Relaxed surfaces of ScMgNi4 (F-43m)

Miller indices refer to the conventional cell with roughly a = 6.8 Å. A slab's termination, or an adsorbate's site, needn't be the most stable one. Unless it was free, the lattice is the bulk crystal's, which may come from another functional.

A (111) slab (4 Mg, 16 Ni and 4 Sc atoms), relaxed in RPBE with the first 12 atoms held:
24
Lattice="4.8988 0 0 0 8.4849 0 0 0 22.8996" pbc="T T F"
Ni 2.449 0.007 9.952
Ni 1.231 2.118 9.952
Ni 3.668 2.118 9.952
Ni 0 4.249 9.952
Ni 1.219 6.36 9.952
Ni 3.68 6.36 9.952
Mg 0 0 11.45
Mg 2.449 4.242 11.45
Ni 2.449 1.414 11.943
Ni 0 5.657 11.943
Sc 0 2.828 12.45
Sc 2.449 7.071 12.45
Mg 2.449 1.447 7.449
Ni 0 2.682 7.983
Ni 2.449 7.221 7.981
Sc 2.449 4.361 8.513
Sc 0 8.354 8.5
Ni 0 7.094 13.824
Ni 1.195 0.739 13.873
Ni 3.703 0.739 13.873
Ni 1.222 4.898 13.874
Ni 3.677 4.898 13.874
Ni 2.449 2.83 13.952
Mg 0 2.827 15.333

A (111) slab (4 Mg, 16 Ni and 4 Sc atoms), relaxed in RPBE with the first 15 atoms held:
24
Lattice="4.8988 0 0 0 8.4849 0 0 0 22.8996" pbc="T T F"
Mg 2.449 1.447 6.199
Ni 0 2.682 6.733
Ni 2.449 7.221 6.731
Sc 2.449 4.361 7.263
Sc 0 8.354 7.25
Ni 2.449 0.007 8.702
Ni 1.231 2.118 8.702
Ni 3.668 2.118 8.702
Ni 0 4.249 8.702
Ni 1.219 6.36 8.702
Ni 3.68 6.36 8.702
Mg 0 0 10.2
Mg 2.449 4.242 10.2
Ni 2.449 1.414 10.693
Ni 0 5.657 10.693
Sc 0 2.825 11.17
Sc 2.449 7.073 11.366
Ni 1.19 0.747 12.629
Ni 3.709 0.747 12.629
Ni 1.217 4.886 12.631
Ni 3.682 4.886 12.631
Ni 0 7.086 12.601
Ni 2.449 2.827 12.7
Mg 0 2.826 14.075

A (111) slab (4 Mg, 16 Ni and 4 Sc atoms), relaxed in RPBE with the first 13 atoms held:
24
Lattice="4.8988 0 0 0 8.4849 0 0 0 22.8996" pbc="T T F"
Mg 0 2.827 6.317
Ni 2.449 2.83 7.697
Ni 1.195 0.739 7.776
Ni 3.703 0.739 7.776
Ni 1.222 4.898 7.776
Ni 3.677 4.898 7.776
Ni 0 7.094 7.826
Sc 0 2.828 9.2
Sc 2.449 7.071 9.2
Ni 2.449 1.414 9.707
Ni 0 5.657 9.707
Mg 0 0 10.2
Mg 2.449 4.242 10.2
Ni 2.449 0.009 11.674
Ni 1.238 2.134 11.725
Ni 3.661 2.134 11.725
Ni 0 4.24 11.744
Ni 1.233 6.351 11.699
Ni 3.666 6.351 11.699
Sc 0 8.354 13.15
Sc 2.449 4.363 13.153
Ni 0 2.671 13.696
Ni 2.449 7.241 13.663
Mg 2.449 1.443 14.214

A (111) slab with H added as an adsorbate (1 H, 8 Mg, 32 Ni and 8 Sc atoms), relaxed in RPBE with the first 26 atoms held:
49
Lattice="4.8988 8.4849 0 -4.8988 8.4849 0 0 0 22.8996" pbc="T T F"
Mg 0 2.827 6.317
Mg 0 11.311 6.317
Ni -2.449 11.315 7.697
Ni 2.449 11.315 7.697
Ni -1.222 4.898 7.776
Ni 1.222 4.898 7.776
Ni 0 7.094 7.826
Ni -3.703 9.224 7.776
Ni -1.195 9.224 7.776
Ni 1.195 9.224 7.776
Ni 3.703 9.224 7.776
Ni -1.222 13.383 7.776
Ni 1.222 13.383 7.776
Ni 0 15.579 7.826
Sc 0 2.828 9.2
Sc -2.449 7.071 9.2
Sc 2.449 7.071 9.2
Sc 0 11.313 9.2
Ni 0 5.657 9.707
Ni -2.449 9.899 9.707
Ni 2.449 9.899 9.707
Ni 0 14.141 9.707
Mg 0 0 10.2
Mg -2.449 4.242 10.2
Mg 2.449 4.242 10.2
Mg 0 8.485 10.2
Ni -1.236 2.141 11.72
Ni 0.009 4.244 11.747
Ni -3.666 6.351 11.697
Ni -1.233 6.351 11.697
Ni 1.235 6.365 11.65
Ni 3.664 6.365 11.65
Ni -2.449 8.493 11.677
Ni 2.449 8.518 11.721
Ni -3.664 10.616 11.726
Ni -1.235 10.616 11.726
Ni 1.236 10.626 11.72
Ni -0.009 12.729 11.747
Sc -2.449 4.347 13.145
Sc 0.021 8.327 13.149
Sc -0.021 16.812 13.149
Sc 2.449 4.493 13.238
Ni -0.016 2.657 13.693
Ni 2.449 7.131 13.664
Ni -2.449 7.232 13.662
Ni 0.016 11.142 13.693
Mg -2.449 9.937 14.17
Mg 2.449 9.903 14.203
H 2.449 5.999 14.771

A (111) slab with H added as an adsorbate (1 H, 8 Mg, 32 Ni and 8 Sc atoms), relaxed in RPBE with the first 30 atoms held:
49
Lattice="4.8988 8.4849 0 -4.8988 8.4849 0 0 0 22.8996" pbc="T T F"
Mg -2.449 9.932 6.199
Mg 2.449 9.932 6.199
Ni 0 2.682 6.733
Ni -2.449 7.221 6.731
Ni 2.449 7.221 6.731
Ni 0 11.167 6.733
Sc -2.449 4.361 7.263
Sc 2.449 4.361 7.263
Sc 0 8.354 7.25
Sc 0 16.839 7.25
Ni 0 4.249 8.702
Ni -1.219 6.36 8.702
Ni 1.219 6.36 8.702
Ni -2.449 8.492 8.702
Ni 2.449 8.492 8.702
Ni -3.668 10.603 8.702
Ni -1.231 10.603 8.702
Ni 1.231 10.603 8.702
Ni 3.668 10.603 8.702
Ni 0 12.734 8.702
Ni -1.219 14.845 8.702
Ni 1.219 14.845 8.702
Mg 0 0 10.2
Mg -2.449 4.242 10.2
Mg 2.449 4.242 10.2
Mg 0 8.485 10.2
Ni 0 5.657 10.693
Ni -2.449 9.899 10.693
Ni 2.449 9.899 10.693
Ni 0 14.141 10.693
Sc 0 2.828 11.164
Sc 0 11.311 11.161
Sc -2.454 7.078 11.371
Sc 2.454 7.078 11.371
Ni -1.218 4.894 12.627
Ni 1.218 4.894 12.627
Ni 0 7.097 12.595
Ni -1.185 9.246 12.619
Ni 1.185 9.246 12.619
Ni -1.213 13.366 12.615
Ni 1.213 13.366 12.615
Ni 0 15.543 12.632
Ni -3.696 9.235 12.674
Ni 3.696 9.235 12.674
Ni -2.452 11.319 12.679
Ni 2.452 11.319 12.679
H 0 16.939 13.616
Mg 0 2.861 14.06
Mg 0 11.317 14.065

A (111) slab with H added as an adsorbate (1 H, 8 Mg, 32 Ni and 8 Sc atoms), relaxed in RPBE with the first 26 atoms held:
49
Lattice="4.8988 8.4849 0 -4.8988 8.4849 0 0 0 22.8996" pbc="T T F"
Mg 0 2.827 6.317
Mg 0 11.311 6.317
Ni -2.449 11.315 7.697
Ni 2.449 11.315 7.697
Ni -1.222 4.898 7.776
Ni 1.222 4.898 7.776
Ni 0 7.094 7.826
Ni -3.703 9.224 7.776
Ni -1.195 9.224 7.776
Ni 1.195 9.224 7.776
Ni 3.703 9.224 7.776
Ni -1.222 13.383 7.776
Ni 1.222 13.383 7.776
Ni 0 15.579 7.826
Sc 0 2.828 9.2
Sc -2.449 7.071 9.2
Sc 2.449 7.071 9.2
Sc 0 11.313 9.2
Ni 0 5.657 9.707
Ni -2.449 9.899 9.707
Ni 2.449 9.899 9.707
Ni 0 14.141 9.707
Mg 0 0 10.2
Mg -2.449 4.242 10.2
Mg 2.449 4.242 10.2
Mg 0 8.485 10.2
Ni 2.449 8.472 11.622
Ni -0.004 4.232 11.743
Ni -3.666 6.349 11.701
Ni -1.232 6.349 11.701
Ni 1.237 6.342 11.706
Ni 3.662 6.342 11.706
Ni -2.449 8.491 11.675
Ni -3.658 10.62 11.724
Ni -1.24 10.62 11.724
Ni 1.239 10.596 11.728
Ni 3.66 10.596 11.728
Ni 0.004 12.717 11.743
Sc -2.449 4.325 13.154
Sc 2.449 4.385 13.157
Sc 0.017 8.33 13.163
Sc -0.017 16.815 13.163
Ni -0.013 2.656 13.69
Ni -2.449 7.236 13.663
Ni 2.449 7.285 13.68
Ni 0.013 11.14 13.69
Mg -2.449 9.926 14.189
Mg 2.449 9.923 14.256
H 2.449 7.959 15.075

A (111) slab with N added as an adsorbate (8 Mg, 1 N, 32 Ni and 8 Sc atoms), relaxed in RPBE with the first 30 atoms held:
49
Lattice="4.8988 8.4849 0 -4.8988 8.4849 0 0 0 22.8996" pbc="T T F"
Mg -2.449 9.932 6.199
Mg 2.449 9.932 6.199
Ni 0 2.682 6.733
Ni -2.449 7.221 6.731
Ni 2.449 7.221 6.731
Ni 0 11.167 6.733
Sc -2.449 4.361 7.263
Sc 2.449 4.361 7.263
Sc 0 8.354 7.25
Sc 0 16.839 7.25
Ni 0 4.249 8.702
Ni -1.219 6.36 8.702
Ni 1.219 6.36 8.702
Ni -2.449 8.492 8.702
Ni 2.449 8.492 8.702
Ni -3.668 10.603 8.702
Ni -1.231 10.603 8.702
Ni 1.231 10.603 8.702
Ni 3.668 10.603 8.702
Ni 0 12.734 8.702
Ni -1.219 14.845 8.702
Ni 1.219 14.845 8.702
Mg 0 0 10.2
Mg -2.449 4.242 10.2
Mg 2.449 4.242 10.2
Mg 0 8.485 10.2
Ni 0 5.657 10.693
Ni -2.449 9.899 10.693
Ni 2.449 9.899 10.693
Ni 0 14.141 10.693
Sc 0 2.834 11.152
Sc 0 11.312 11.168
Sc -2.439 7.059 11.365
Sc 2.439 7.059 11.365
Ni -1.211 4.87 12.629
Ni 1.211 4.87 12.629
Ni 0 7.083 12.594
Ni -1.173 9.236 12.61
Ni 1.173 9.236 12.61
Ni -1.222 13.352 12.609
Ni 1.222 13.352 12.609
Ni -3.629 9.209 12.726
Ni 3.629 9.209 12.726
Ni -2.443 11.312 12.683
Ni 2.443 11.312 12.683
Ni 0 15.491 12.761
N 0 0.012 13.738
Mg 0 2.801 14.065
Mg 0 11.308 14.072

A (111) slab with N added as an adsorbate (8 Mg, 1 N, 32 Ni and 8 Sc atoms), relaxed in RPBE with the first 26 atoms held:
49
Lattice="4.8988 8.4849 0 -4.8988 8.4849 0 0 0 22.8996" pbc="T T F"
Mg 0 2.827 6.317
Mg 0 11.311 6.317
Ni -2.449 11.315 7.697
Ni 2.449 11.315 7.697
Ni -1.222 4.898 7.776
Ni 1.222 4.898 7.776
Ni 0 7.094 7.826
Ni -3.703 9.224 7.776
Ni -1.195 9.224 7.776
Ni 1.195 9.224 7.776
Ni 3.703 9.224 7.776
Ni -1.222 13.383 7.776
Ni 1.222 13.383 7.776
Ni 0 15.579 7.826
Sc 0 2.828 9.2
Sc -2.449 7.071 9.2
Sc 2.449 7.071 9.2
Sc 0 11.313 9.2
Ni 0 5.657 9.707
Ni -2.449 9.899 9.707
Ni 2.449 9.899 9.707
Ni 0 14.141 9.707
Mg 0 0 10.2
Mg -2.449 4.242 10.2
Mg 2.449 4.242 10.2
Mg 0 8.485 10.2
Ni 1.23 2.138 11.727
Ni -0.029 4.236 11.735
Ni -1.243 6.351 11.702
Ni 1.219 6.366 11.693
Ni 3.66 6.35 11.699
Ni -2.463 8.503 11.667
Ni 2.445 8.486 11.666
Ni -1.21 10.601 11.671
Ni 1.26 10.61 11.726
Ni 3.665 10.605 11.696
Ni 0.031 12.718 11.683
Ni 1.228 14.839 11.704
Sc -2.491 4.34 13.147
Sc -0.03 8.389 13.139
Sc 0 16.855 13.158
Sc 2.462 4.326 13.292
Ni -0.113 2.651 13.675
Ni -2.452 7.306 13.66
Ni 2.42 7.275 13.656
Ni -0.003 11.208 13.73
Mg 2.425 9.928 14.201
Mg -2.528 9.947 14.372
N -1.441 11.692 14.606
